Relaxed structures: bilayer MgAsSe3

The layers stand free in vacuum.

One layer alone (2 As, 2 Mg and 6 Se atoms), relaxed in r2SCAN+rVV10:
10
Lattice="6.497 0 0 -3.2485 5.6266 0 0 0 25.92" pbc="T T F"
Se 4.373 0.068 14.608
Se 1.121 1.806 14.608
Se 4.252 3.753 14.608
As 0 3.751 15.154
Mg 0 0 16.367
Mg 3.249 1.876 16.36
As 0 3.751 17.573
Se 2.128 0.07 18.119
Se 5.373 1.808 18.119
Se 2.245 3.749 18.119
